Relaxed point defects in Ca2MoO5 (C2)

Each is one defect in a periodic cell, named by the atoms that it adds and removes. Nearby atoms may have rearranged, and its site needn't be the most stable one. Unless it was free, the lattice is the bulk crystal's, which may come from another functional.

One interstitial Se atom (Ca16Mo8O40Se, charge -2), loosely relaxed in r2SCAN:
65
Lattice="-10.4136 0 0.0113 3.639 -8.6789 -5.3259 -3.639 -8.6789 5.3259" pbc="T T T"
O -5.061 -8.557 -4.529
Ca -4.516 -10.827 -3.923
Se -7.326 -10.728 -3.916
Ca 0.672 -8.602 -3.896
Ca -4.533 -6.403 -3.884
O -2.239 -10.841 -3.604
O -2.248 -6.567 -3.585
O -7.569 -7.847 -3.494
O 0.717 -12.965 -1.738
O 0.656 -8.937 -1.656
Ca -7.37 -12.923 -1.556
O -4.499 -10.979 -1.641
O -4.496 -6.606 -1.626
O 0.804 -5.205 -1.601
Ca -7.447 -8.697 -1.38
O 0.162 -2.793 -1.359
Ca -2.273 -15.117 -1.346
Ca -2.216 -10.899 -1.336
Ca -2.189 -6.613 -1.287
Ca -7.352 -4.359 -1.311
Ca -2.086 -2.131 -1.285
O -1.801 -4.427 -0.739
O -6.964 -2.124 -0.653
O -6.981 -15.121 -0.642
O -1.744 -13.025 -0.614
O -6.933 -10.851 -0.585
O -1.805 -8.793 -0.609
O -6.935 -6.556 -0.617
Mo 0.052 -4.219 -0.223
O -10.309 -15.049 -0.094
Mo -5.231 -14.821 0.035
Mo -10.37 -12.761 0.011
O -10.402 -10.976 0.047
O -5.148 -8.806 0.048
Mo -5.209 -1.791 0.006
Mo -10.445 -16.846 0.147
O -5.242 -13.056 0.072
Mo -5.18 -10.579 0.056
Mo -10.423 -8.627 0.084
O -10.469 -6.892 0.109
Mo -5.194 -6.255 0.08
O -5.221 -4.485 0.064
O -8.604 -4.263 0.624
O -3.479 -15.119 0.692
O -8.602 -12.986 0.665
O -3.426 -10.898 0.733
O -8.627 -8.744 0.74
O -3.513 -2.144 0.683
O -3.452 -6.551 0.772
Ca -8.302 -6.481 1.343
Ca -2.853 -4.301 1.313
Ca -8.137 -10.869 1.426
Ca -2.989 -8.736 1.472
O -11.01 -4.847 1.532
Ca -2.946 -12.991 1.591
O -5.938 -6.641 1.747
O -11.038 -13.04 1.757
O -5.853 -10.904 1.772
O -11.113 -8.989 1.802
O -8.206 -6.461 3.635
O -8.16 -10.916 3.665
O -2.996 -8.566 3.735
Ca -11.141 -8.619 4.037
O -5.398 -8.55 4.744
O -8.852 -8.691 5.308

One interstitial Se atom (Ca16Mo8O40Se), loosely relaxed in r2SCAN:
65
Lattice="-10.4136 0 0.0113 3.639 -8.6789 -5.3259 -3.639 -8.6789 5.3259" pbc="T T T"
O -4.99 -8.698 -4.685
Ca 0.677 -8.639 -4.143
Ca -4.505 -6.579 -3.943
O -2.215 -11.038 -3.706
O -7.413 -8.651 -3.73
O -2.211 -6.591 -3.661
O 0.753 -8.313 -1.882
Se 0.699 -10.268 -1.809
O -4.453 -10.88 -1.731
O -4.466 -6.676 -1.688
O 0.666 -4.358 -1.688
O 0.621 -12.708 -1.588
Ca -7.328 -8.643 -1.456
Ca -7.489 -12.982 -1.355
Ca -2.17 -10.926 -1.401
Ca -2.161 -6.508 -1.388
Ca -7.453 -4.377 -1.36
O -6.974 -15.186 -0.697
O -6.856 -10.871 -0.703
O -1.686 -8.72 -0.674
O -6.917 -6.526 -0.673
O -1.761 -4.349 -0.676
O -6.968 -2.215 -0.738
O -1.751 -13.067 -0.594
O 0.099 -15.307 -0.269
Mo 0.044 -17.079 -0.116
Mo -5.218 -14.896 -0.06
O -5.186 -13.129 -0.065
O -5.158 -4.464 -0.065
Mo -5.198 -1.924 -0.069
Mo -5.136 -10.552 -0.025
O -5.145 -8.774 0.027
O -10.382 -6.583 -0.028
Mo -5.151 -6.231 -0.015
Mo -10.431 -4.053 0.039
O -5.23 -0.145 -0.042
Mo -10.412 -8.355 0.077
O -10.44 -2.288 0.091
Mo -10.468 -12.899 0.272
O -3.431 -2.182 0.518
O -3.455 -15.186 0.603
O -8.655 -8.708 0.619
O -8.64 -13.133 0.727
O -3.394 -10.874 0.661
O -3.401 -6.492 0.693
O -8.661 -4.36 0.692
O -10.569 -11.227 0.776
Ca -8.156 -10.895 1.297
Ca -8.148 -6.507 1.341
Ca -8.157 -2.178 1.334
Ca -3.055 -13.055 1.39
Ca -2.98 -8.675 1.355
Ca -3.013 -4.273 1.406
O -5.834 -10.99 1.652
O -5.847 -6.581 1.683
O -11.131 -4.49 1.716
O -11.15 -13.683 1.776
O -11.091 -8.518 1.751
O -8.18 -10.951 3.534
O -2.887 -8.945 3.583
O -8.173 -6.635 3.584
Ca -5.849 -10.873 3.882
Ca -5.861 -6.485 3.924
Ca -11.019 -8.697 3.985
O -5.35 -8.68 4.525

One interstitial Se atom (Ca16Mo8O40Se, charge +2), loosely relaxed in r2SCAN:
65
Lattice="-10.4136 0 0.0113 3.639 -8.6789 -5.3259 -3.639 -8.6789 5.3259" pbc="T T T"
O -5.05 -8.779 -4.621
Ca -4.427 -10.911 -3.927
Ca 0.63 -8.707 -3.891
Ca -4.562 -6.538 -3.908
O -2.145 -10.897 -3.598
O -2.249 -6.702 -3.604
O -7.421 -8.882 -3.412
Se -7.265 -10.693 -2.965
O 0.695 -4.436 -1.764
O 0.686 -13.335 -1.672
O -4.471 -11.077 -1.635
O 0.725 -8.656 -1.641
O -4.581 -6.558 -1.638
Ca -2.115 -10.831 -1.358
Ca -2.259 -6.481 -1.38
Ca -7.394 -4.256 -1.418
Ca -7.438 -13.189 -1.297
Ca -7.41 -8.37 -1.167
O -7.087 -10.721 -1.11
O -1.772 -13.043 -0.705
O -1.741 -8.641 -0.681
O -1.758 -4.349 -0.694
O -6.965 -15.271 -0.617
O -6.961 -6.312 -0.57
O -6.934 -2.151 -0.646
Mo -10.329 -17.149 -0.102
O 0.007 -11.028 -0.091
Mo 0.014 -4.082 -0.099
O -0.071 -2.283 -0.128
Mo -5.184 -14.989 0.046
O -5.184 -13.212 0.032
Mo 0.003 -12.806 -0.033
Mo -5.093 -10.606 0.001
O -5.191 -8.852 -0.024
Mo -10.412 -8.284 0.024
O -0.031 -6.514 0.032
Mo -5.157 -1.882 -0.002
O -5.165 -0.111 0.013
O -10.412 -15.412 0.096
Mo -5.173 -6.093 0.066
O -5.14 -4.332 0.07
O -8.655 -4.292 0.609
O -3.388 -2.161 0.581
O -3.419 -15.25 0.705
O -8.655 -13.03 0.687
O -8.664 -8.569 0.744
O -3.419 -6.432 0.69
O -3.467 -10.816 0.799
Ca -2.957 -13.086 1.32
Ca -8.414 -10.787 1.348
Ca -2.954 -8.572 1.308
O -6.15 -11.057 1.415
Ca -8.185 -6.382 1.447
Ca -2.921 -4.263 1.412
O -11.091 -13.198 1.661
O -11.088 -8.806 1.68
O -5.849 -6.611 1.719
O -11.02 -4.399 1.708
O -8.193 -10.901 3.576
O -2.894 -8.667 3.565
O -8.163 -6.684 3.672
Ca -5.919 -10.894 3.827
Ca -10.954 -8.688 3.93
Ca -5.858 -6.55 3.978
O -5.333 -8.77 4.742

One interstitial Se atom (Ca16Mo8O40Se, charge +4), loosely relaxed in r2SCAN:
65
Lattice="-10.4136 0 0.0113 3.639 -8.6789 -5.3259 -3.639 -8.6789 5.3259" pbc="T T T"
O -5.029 -8.733 -4.715
Ca -4.554 -6.525 -3.953
Ca -5.07 -10.852 -3.83
O -1.587 -11.024 -3.661
O -2.167 -6.895 -3.656
O -7.163 -9.448 -3.561
Ca -0.325 -8.479 -3.588
Se 2.097 -10.669 -3.102
O 0.667 -4.711 -1.88
O 0.788 -13.168 -1.714
O -4.507 -10.966 -1.691
O 0.82 -8.586 -1.707
O -4.622 -6.588 -1.698
Ca -7.389 -4.47 -1.489
O -4.384 -2.533 -1.478
Ca -2.237 -10.86 -1.395
Ca -2.32 -6.486 -1.386
Ca -7.383 -13.016 -1.263
Ca -7.358 -8.577 -1.262
O -1.684 -13.027 -0.778
O -1.669 -8.653 -0.844
O -6.97 -15.183 -0.642
O -6.942 -10.817 -0.644
O -7.039 -6.49 -0.619
O 0.131 -2.39 -0.561
O -7.148 -2.29 -0.588
O -1.758 -4.396 -0.465
Mo 0.051 -4.149 -0.338
Mo 0.076 -17.055 -0.176
O -5.319 -0.333 -0.189
O 0.068 -10.914 -0.15
Mo -5.445 -2.091 -0.098
Mo -5.212 -14.877 -0.007
Mo -10.367 -12.674 -0.042
Mo -5.187 -10.529 0.013
O -5.177 -8.753 -0.032
Mo -10.383 -8.347 0.008
Mo -5.26 -6.269 0.027
O -5.242 -13.118 0.102
O -10.465 -6.566 0.13
O -5.341 -4.471 0.052
O -10.434 -15.352 0.209
O -3.483 -6.475 0.639
O -3.466 -15.204 0.655
O -8.647 -12.998 0.702
O -3.426 -10.816 0.65
O -8.657 -8.67 0.712
O -8.874 -4.395 0.705
O -2.698 -1.986 0.99
Ca -2.943 -12.99 1.197
Ca -2.963 -8.634 1.235
Ca -8.148 -10.836 1.403
Ca -8.197 -6.515 1.415
Ca -3.297 -4.341 1.441
O -11.099 -12.977 1.638
O -11.112 -8.846 1.63
O -5.859 -10.873 1.717
O -5.892 -6.684 1.713
O -11.053 -3.412 1.85
O -2.914 -8.397 3.501
O -8.193 -6.574 3.655
Ca -5.765 -10.791 3.949
Ca -11.027 -8.604 3.889
Ca -5.872 -6.538 3.99
O -5.297 -8.707 4.751

One interstitial Se atom (Ca16Mo8O40Se, charge -1, atomic moments summing to 0.8 μB), loosely relaxed in r2SCAN:
65
Lattice="-10.4136 0 0.0113 3.639 -8.6789 -5.3259 -3.639 -8.6789 5.3259" pbc="T T T"
O -5.076 -8.609 -4.568
Ca -4.544 -10.859 -3.927
Ca 0.666 -8.62 -3.886
Ca -4.529 -6.423 -3.896
Se -7.414 -10.856 -3.704
O -2.266 -10.847 -3.602
O -2.251 -6.599 -3.596
O -7.511 -8.077 -3.514
O 0.714 -13.002 -1.724
O 0.757 -5.268 -1.72
O -4.517 -10.971 -1.629
O 0.655 -8.801 -1.627
O -4.512 -6.599 -1.641
Ca -7.378 -12.925 -1.469
Ca -2.271 -15.124 -1.351
Ca -7.295 -4.349 -1.356
Ca -2.229 -10.856 -1.337
Ca -7.438 -8.684 -1.324
Ca -2.22 -6.614 -1.32
O 0.214 -2.787 -1.281
Ca -2.123 -2.158 -1.274
O -1.776 -4.441 -0.737
O -6.974 -2.143 -0.658
O -6.981 -15.131 -0.644
O -1.743 -13.002 -0.637
O -1.784 -8.745 -0.602
O -6.939 -6.534 -0.621
O -6.939 -10.839 -0.536
Mo 0.087 -4.296 -0.352
O -10.349 -15.065 -0.076
Mo -5.225 -14.849 0.033
Mo -10.372 -12.707 -0.001
O -10.387 -10.935 0.009
Mo -5.225 -1.804 0.015
Mo -10.422 -16.829 0.08
O -5.228 -13.082 0.084
Mo -5.181 -10.567 0.07
O -5.15 -8.792 0.057
Mo -10.421 -8.523 0.108
Mo -5.188 -6.249 0.075
O -5.214 -4.478 0.066
O -10.482 -6.769 0.201
O -8.632 -4.298 0.549
O -3.466 -15.15 0.678
O -8.622 -12.98 0.683
O -3.419 -10.879 0.735
O -3.528 -2.15 0.697
O -8.639 -8.703 0.761
O -3.442 -6.534 0.751
Ca -2.879 -4.297 1.331
Ca -8.14 -10.846 1.449
Ca -2.991 -8.717 1.449
Ca -8.252 -6.469 1.363
Ca -2.941 -13 1.48
O -10.997 -4.676 1.563
O -11.056 -13.025 1.732
O -5.92 -6.637 1.745
O -5.837 -10.908 1.795
O -11.112 -8.969 1.789
O -8.199 -6.478 3.635
O -8.161 -10.94 3.678
O -2.97 -8.562 3.698
Ca -11.107 -8.631 4.021
O -5.368 -8.603 4.74
O -8.863 -8.706 5.303

One interstitial Se atom (Ca16Mo8O40Se, charge +1, atomic moments summing to 0.8 μB), loosely relaxed in r2SCAN:
65
Lattice="-10.4136 0 0.0113 3.639 -8.6789 -5.3259 -3.639 -8.6789 5.3259" pbc="T T T"
O -5.012 -8.669 -4.665
Ca 0.662 -8.577 -4.126
Ca -4.547 -10.835 -3.983
Ca -4.491 -6.551 -3.952
O -2.244 -11.021 -3.697
O -7.447 -8.628 -3.697
O -2.194 -6.589 -3.664
Se 0.701 -10.673 -2.02
O 0.727 -8.728 -1.799
O 0.66 -12.825 -1.68
O -4.512 -10.897 -1.724
O -4.491 -6.688 -1.71
O 0.695 -4.37 -1.68
Ca -7.438 -12.974 -1.396
Ca -2.225 -10.912 -1.408
Ca -7.342 -8.681 -1.435
Ca -2.198 -6.505 -1.407
Ca -7.432 -4.358 -1.31
O -6.956 -15.167 -0.698
O -1.661 -8.733 -0.683
O -6.944 -6.545 -0.677
O -1.743 -4.345 -0.704
O -6.955 -2.178 -0.736
O -1.719 -13.03 -0.611
O -6.907 -10.856 -0.647
O 0.071 -15.25 -0.188
Mo 0.024 -17.03 -0.076
Mo -5.206 -14.869 -0.056
O -5.194 -13.102 -0.06
O 0.047 -6.581 -0.092
O -5.174 -4.496 -0.06
Mo -5.159 -10.561 -0.007
O -5.167 -8.785 0.03
Mo -5.175 -6.265 -0.032
Mo -10.416 -4.05 0.03
Mo -5.204 -1.902 -0.038
O -5.22 -0.127 -0.025
Mo -10.435 -8.316 0.104
O -10.437 -2.283 0.095
Mo -10.447 -12.86 0.235
O -10.45 -11.11 0.521
O -3.433 -15.136 0.619
O -8.689 -8.721 0.618
O -3.407 -6.532 0.649
O -3.425 -2.163 0.615
O -8.638 -13.109 0.688
O -3.397 -10.854 0.65
O -8.651 -4.347 0.704
Ca -2.99 -4.367 1.312
Ca -3.056 -13.008 1.404
Ca -8.129 -10.897 1.365
Ca -3.018 -8.673 1.369
Ca -8.13 -6.5 1.361
O -5.816 -10.984 1.689
O -5.841 -6.611 1.678
O -11.113 -4.544 1.682
O -11.129 -13.47 1.791
O -11.108 -8.514 1.755
O -8.134 -10.97 3.605
O -2.916 -8.865 3.608
O -8.151 -6.617 3.599
Ca -5.822 -10.84 3.932
Ca -5.846 -6.455 3.919
Ca -11.039 -8.665 4.005
O -5.363 -8.642 4.561

One interstitial Se atom (Ca16Mo8O40Se, charge +3, atomic moments summing to 0.8 μB), loosely relaxed in r2SCAN:
65
Lattice="-10.4136 0 0.0113 3.639 -8.6789 -5.3259 -3.639 -8.6789 5.3259" pbc="T T T"
O -5.088 -8.8 -4.584
Ca 0.577 -8.666 -3.889
Ca -4.566 -6.544 -3.903
O -2.117 -10.924 -3.586
O -2.234 -6.704 -3.603
O -7.482 -8.948 -3.395
Se -7.202 -10.699 -3.032
O 0.714 -4.407 -1.777
O 0.686 -13.351 -1.665
O -4.521 -11.11 -1.643
O 0.715 -8.605 -1.634
O -4.595 -6.581 -1.637
Ca -2.089 -10.823 -1.355
Ca -2.27 -6.473 -1.383
Ca -7.364 -4.256 -1.428
Ca -7.455 -13.2 -1.26
O -7.225 -10.743 -1.275
Ca -7.417 -8.363 -1.156
O -1.773 -13.038 -0.711
O -1.735 -8.626 -0.678
O -1.74 -4.344 -0.66
O -6.961 -15.28 -0.605
O -6.97 -6.304 -0.563
O -6.906 -2.157 -0.641
O -0.006 -2.269 -0.166
O 0.003 -11.033 -0.095
Mo 0.035 -4.068 -0.138
Mo -5.181 -14.983 0.048
O -5.177 -13.203 0.03
Mo 0.001 -12.811 -0.034
Mo -5.062 -10.656 0.021
O -5.217 -8.909 -0.045
Mo -10.416 -8.245 0.034
Mo -5.125 -1.899 0.011
O -5.146 -0.13 0.03
O -10.409 -15.422 0.091
O -10.463 -6.465 0.098
Mo -5.179 -6.1 0.061
O -5.134 -4.336 0.07
O -8.691 -4.313 0.646
O -3.35 -2.155 0.613
O -3.412 -15.238 0.696
O -8.663 -13.026 0.701
O -8.67 -8.565 0.742
O -3.421 -6.433 0.678
O -3.459 -10.819 0.825
Ca -2.936 -13.102 1.302
O -6.212 -11.085 1.348
Ca -2.949 -8.556 1.299
Ca -8.476 -10.778 1.384
Ca -2.967 -4.286 1.423
Ca -8.001 -2.252 1.382
Ca -8.165 -6.399 1.465
O -11.09 -13.209 1.661
O -11.08 -8.807 1.678
O -5.835 -6.636 1.712
O -11.067 -4.152 1.785
O -2.863 -8.641 3.546
O -8.164 -10.918 3.595
O -8.166 -6.703 3.682
Ca -5.916 -10.89 3.825
Ca -10.914 -8.691 3.926
Ca -5.853 -6.547 3.974
O -5.321 -8.778 4.744
Mo -3.542 -8.475 5.173

One interstitial Se atom (Ca16Mo8O40Se, charge +4), loosely relaxed in HSE06:
65
Lattice="-10.4136 0 0.0113 3.639 -8.6789 -5.3259 -3.639 -8.6789 5.3259" pbc="T T T"
O -5.039 -8.746 -4.728
Ca -4.543 -6.532 -3.946
Ca -5.069 -10.852 -3.822
O -1.603 -11.008 -3.684
O -2.164 -6.869 -3.66
O -7.176 -9.451 -3.575
Ca -0.343 -8.466 -3.564
Se 2.108 -10.664 -3.113
O 0.673 -4.712 -1.872
O 0.784 -13.168 -1.703
O -4.51 -10.951 -1.683
O 0.8 -8.571 -1.687
O -4.632 -6.576 -1.685
Ca -7.375 -4.479 -1.513
O -4.382 -2.526 -1.458
Ca -2.244 -10.865 -1.391
Ca -2.338 -6.498 -1.378
Ca -7.401 -13.015 -1.248
Ca -7.384 -8.573 -1.249
O -1.674 -13.037 -0.768
O -1.661 -8.652 -0.838
O -6.955 -15.176 -0.638
O -6.926 -10.819 -0.64
O -7.021 -6.49 -0.623
O 0.134 -2.415 -0.578
O -7.128 -2.302 -0.593
O -1.722 -4.416 -0.459
Mo 0.065 -4.149 -0.344
Mo 0.086 -17.047 -0.185
O 0.065 -10.942 -0.153
O -5.323 -0.336 -0.192
Mo -5.447 -2.076 -0.104
Mo -5.209 -14.872 -0.011
Mo -10.369 -12.675 -0.044
Mo -5.188 -10.518 0.01
O -5.18 -8.766 -0.031
Mo -10.393 -8.337 0.014
Mo -5.259 -6.251 0.027
O -5.243 -13.134 0.1
O -10.462 -6.583 0.135
O -5.323 -4.478 0.054
O -10.434 -15.371 0.219
O -3.483 -15.21 0.647
O -3.445 -10.822 0.647
O -3.502 -6.483 0.639
O -8.664 -13.001 0.703
O -8.684 -8.67 0.718
O -8.893 -4.402 0.706
O -2.691 -1.989 1.001
Ca -2.936 -12.994 1.196
Ca -2.967 -8.642 1.243
Ca -8.138 -10.839 1.392
Ca -8.189 -6.516 1.415
Ca -3.274 -4.361 1.454
O -11.098 -12.966 1.626
O -11.122 -8.832 1.62
O -5.858 -10.85 1.702
O -5.887 -6.657 1.699
O -11.049 -3.407 1.862
O -2.909 -8.383 3.509
O -8.199 -6.558 3.659
Ca -5.762 -10.798 3.946
Ca -11.026 -8.588 3.882
Ca -5.886 -6.542 3.985
O -5.261 -8.718 4.719

One interstitial Se atom (Ca16Mo8O40Se, charge +3, atomic moments summing to 0.8 μB), loosely relaxed in HSE06:
65
Lattice="-10.4136 0 0.0113 3.639 -8.6789 -5.3259 -3.639 -8.6789 5.3259" pbc="T T T"
O -5.113 -8.822 -4.587
Ca 0.586 -8.661 -3.88
Ca -4.559 -6.549 -3.897
O -2.122 -10.905 -3.595
O -2.235 -6.671 -3.613
O -7.486 -8.982 -3.397
Se -7.137 -10.698 -3.054
O 0.71 -4.424 -1.761
O 0.668 -13.339 -1.658
O -4.513 -11.114 -1.631
O 0.692 -8.579 -1.624
O -4.6 -6.565 -1.626
Ca -2.07 -10.822 -1.366
Ca -2.278 -6.483 -1.384
Ca -7.37 -4.265 -1.422
Ca -7.485 -13.218 -1.281
O -7.217 -10.751 -1.318
Ca -7.438 -8.372 -1.164
O -1.757 -13.039 -0.694
O -1.722 -8.62 -0.662
O -1.719 -4.359 -0.655
O -6.951 -15.282 -0.606
O -6.959 -6.314 -0.572
O -6.893 -2.164 -0.627
O 0.003 -2.288 -0.198
O 0.013 -11.048 -0.097
O -5.201 -8.929 -0.059
Mo 0.037 -4.057 -0.149
Mo -5.185 -14.966 0.047
O -5.185 -13.216 0.032
Mo 0.005 -12.802 -0.031
Mo -5.048 -10.653 0.017
Mo -10.416 -8.239 0.041
Mo -5.128 -1.891 0.018
O -5.143 -0.143 0.026
O -10.414 -15.445 0.105
O -10.465 -6.486 0.111
Mo -5.18 -6.096 0.059
O -5.132 -4.352 0.074
O -3.375 -2.163 0.621
O -3.431 -15.241 0.694
O -8.676 -13.039 0.692
O -8.682 -8.566 0.736
O -3.438 -6.435 0.676
O -8.718 -4.317 0.655
O -3.469 -10.812 0.828
Ca -2.919 -13.116 1.312
O -6.207 -11.084 1.317
Ca -2.935 -8.549 1.307
Ca -8.468 -10.787 1.4
Ca -2.959 -4.295 1.425
Ca -7.99 -2.261 1.388
Ca -8.161 -6.403 1.462
O -11.078 -13.173 1.663
O -11.072 -8.787 1.681
O -5.836 -6.601 1.702
O -11.077 -4.109 1.77
O -8.168 -10.913 3.617
O -2.867 -8.614 3.559
O -8.177 -6.664 3.687
Ca -5.936 -10.901 3.849
Ca -10.917 -8.691 3.921
Ca -5.871 -6.536 3.968
O -5.302 -8.787 4.738
Mo -3.543 -8.475 5.168

One interstitial Se atom (Ca16Mo8O40Se, charge +2), loosely relaxed in HSE06:
65
Lattice="-10.4136 0 0.0113 3.639 -8.6789 -5.3259 -3.639 -8.6789 5.3259" pbc="T T T"
O -5.075 -8.796 -4.621
Ca -4.429 -10.922 -3.925
Ca 0.643 -8.71 -3.879
Ca -4.556 -6.541 -3.902
O -2.156 -10.881 -3.609
O -2.249 -6.67 -3.613
O -7.415 -8.913 -3.406
Se -7.251 -10.687 -2.974
O 0.676 -13.31 -1.666
O 0.693 -4.444 -1.746
O -4.472 -11.08 -1.632
O 0.71 -8.651 -1.628
O -4.585 -6.536 -1.628
Ca -2.106 -10.834 -1.372
Ca -2.266 -6.484 -1.382
Ca -7.407 -4.261 -1.41
Ca -7.464 -13.21 -1.313
Ca -7.424 -8.368 -1.167
O -7.069 -10.711 -1.146
O -1.753 -13.047 -0.691
O -1.727 -8.64 -0.673
O -1.742 -4.357 -0.697
O -6.952 -15.275 -0.616
O -6.947 -6.316 -0.575
O -6.922 -2.155 -0.638
Mo -10.327 -17.151 -0.111
O 0.013 -11.041 -0.088
Mo 0.014 -4.076 -0.099
O -0.064 -2.301 -0.135
Mo -5.185 -14.976 0.048
O -5.191 -13.227 0.033
Mo 0.007 -12.794 -0.03
Mo -5.081 -10.6 -0.009
O -5.175 -8.869 -0.042
Mo -10.412 -8.282 0.025
O -0.033 -6.537 0.029
Mo -5.163 -1.875 0.005
O -5.164 -0.124 0.012
O -10.413 -15.436 0.101
Mo -5.172 -6.084 0.065
O -5.136 -4.344 0.077
O -8.673 -4.301 0.614
O -3.414 -2.169 0.594
O -3.436 -15.255 0.704
O -8.666 -13.039 0.677
O -8.678 -8.567 0.742
O -3.435 -6.434 0.687
O -3.477 -10.812 0.792
Ca -2.939 -13.098 1.333
Ca -2.94 -8.568 1.31
O -6.145 -11.048 1.383
Ca -8.404 -10.791 1.361
Ca -8.179 -6.383 1.449
Ca -2.911 -4.273 1.41
O -11.076 -13.165 1.66
O -11.084 -8.779 1.679
O -5.846 -6.575 1.709
O -11.021 -4.397 1.679
O -8.196 -10.893 3.6
O -2.9 -8.651 3.576
O -8.17 -6.65 3.681
Ca -5.94 -10.908 3.849
Ca -10.952 -8.689 3.925
Ca -5.874 -6.543 3.973
O -5.315 -8.78 4.749

One interstitial Se atom (Ca16Mo8O40Se, charge +1, atomic moments summing to 0.7 μB), loosely relaxed in HSE06:
65
Lattice="-10.4136 0 0.0113 3.639 -8.6789 -5.3259 -3.639 -8.6789 5.3259" pbc="T T T"
O -5.025 -8.668 -4.669
Ca 0.676 -8.572 -4.127
Ca -4.538 -10.836 -3.981
Ca -4.481 -6.553 -3.95
O -2.24 -11.006 -3.71
O -7.443 -8.613 -3.715
O -2.191 -6.568 -3.674
Se 0.687 -10.676 -2.003
O 0.727 -8.761 -1.795
O 0.66 -12.801 -1.667
O -4.516 -10.893 -1.712
O -4.498 -6.682 -1.7
O 0.694 -4.363 -1.67
Ca -7.35 -8.674 -1.452
Ca -7.449 -12.981 -1.404
Ca -2.237 -10.915 -1.414
Ca -2.208 -6.503 -1.412
Ca -7.442 -4.36 -1.304
O -6.94 -15.17 -0.694
O -1.639 -8.739 -0.679
O -6.929 -6.548 -0.67
O -1.727 -4.35 -0.702
O -6.94 -2.18 -0.731
O -1.697 -13.03 -0.607
O -6.898 -10.857 -0.65
O 0.075 -15.267 -0.193
Mo 0.027 -17.021 -0.079
Mo -5.206 -14.863 -0.055
O -5.194 -13.118 -0.064
O 0.05 -6.606 -0.101
O -5.167 -4.516 -0.064
Mo -5.165 -10.556 -0.009
O -5.172 -8.803 0.028
Mo -5.175 -6.261 -0.032
Mo -10.415 -4.045 0.029
Mo -5.201 -1.893 -0.038
O -5.215 -0.141 -0.026
Mo -10.437 -8.317 0.111
O -10.437 -2.303 0.095
Mo -10.449 -12.848 0.244
O -10.456 -11.127 0.54
O -3.448 -15.137 0.616
O -3.415 -10.86 0.644
O -8.709 -8.726 0.614
O -3.422 -6.538 0.646
O -3.443 -2.164 0.61
O -8.656 -13.111 0.683
O -8.666 -4.351 0.702
Ca -2.975 -4.373 1.313
Ca -3.049 -13.014 1.41
Ca -8.116 -10.9 1.369
Ca -3.017 -8.678 1.379
Ca -8.119 -6.496 1.368
O -5.813 -10.97 1.678
O -11.105 -8.5 1.746
O -5.835 -6.59 1.669
O -11.107 -4.53 1.669
O -11.117 -13.459 1.783
O -8.147 -10.958 3.611
O -2.917 -8.858 3.618
O -8.155 -6.606 3.612
Ca -5.836 -10.844 3.931
Ca -5.854 -6.455 3.917
Ca -11.049 -8.668 4.004
O -5.347 -8.642 4.564

One interstitial Se atom (Ca16Mo8O40Se), loosely relaxed in HSE06:
65
Lattice="-10.4136 0 0.0113 3.639 -8.6789 -5.3259 -3.639 -8.6789 5.3259" pbc="T T T"
O -5.003 -8.698 -4.693
Ca 0.689 -8.64 -4.135
Ca -4.493 -6.58 -3.941
O -2.21 -11.03 -3.723
O -7.407 -8.636 -3.747
O -2.208 -6.568 -3.673
O 0.74 -8.355 -1.871
Se 0.686 -10.272 -1.793
O -4.457 -10.872 -1.721
O -4.471 -6.67 -1.676
O 0.664 -4.347 -1.678
O 0.62 -12.722 -1.572
Ca -7.344 -8.638 -1.468
Ca -7.5 -12.988 -1.361
Ca -2.179 -10.921 -1.41
Ca -2.172 -6.501 -1.393
Ca -7.465 -4.383 -1.36
O -6.957 -15.192 -0.696
O -6.845 -10.873 -0.701
O -1.669 -8.713 -0.664
O -6.902 -6.529 -0.665
O -1.742 -4.35 -0.674
O -6.95 -2.222 -0.736
O -1.735 -13.06 -0.586
O 0.102 -15.328 -0.282
Mo 0.043 -17.074 -0.12
Mo -5.218 -14.89 -0.062
O -5.186 -13.146 -0.074
O -5.152 -4.481 -0.073
Mo -5.195 -1.921 -0.072
Mo -5.14 -10.548 -0.027
O -5.149 -8.793 0.032
O -10.381 -6.597 -0.031
Mo -5.149 -6.226 -0.015
Mo -10.431 -4.046 0.038
O -5.23 -0.166 -0.044
Mo -10.418 -8.343 0.086
O -10.439 -2.305 0.092
Mo -10.463 -12.892 0.273
O -3.445 -2.188 0.516
O -3.471 -15.191 0.598
O -8.679 -8.702 0.62
O -8.65 -13.133 0.723
O -3.412 -10.878 0.653
O -3.418 -6.497 0.691
O -8.677 -4.361 0.689
O -10.566 -11.247 0.788
Ca -8.149 -10.89 1.302
Ca -8.147 -2.179 1.337
Ca -3.046 -13.06 1.393
Ca -2.978 -8.679 1.361
Ca -8.134 -6.499 1.35
Ca -3.001 -4.275 1.412
O -5.832 -10.979 1.642
O -11.087 -8.505 1.741
O -5.84 -6.55 1.676
O -11.125 -4.47 1.704
O -11.132 -13.678 1.76
O -8.185 -10.94 3.543
O -2.892 -8.943 3.592
O -8.174 -6.629 3.596
Ca -5.861 -10.876 3.878
Ca -5.866 -6.48 3.924
Ca -11.028 -8.702 3.98
O -5.339 -8.682 4.531
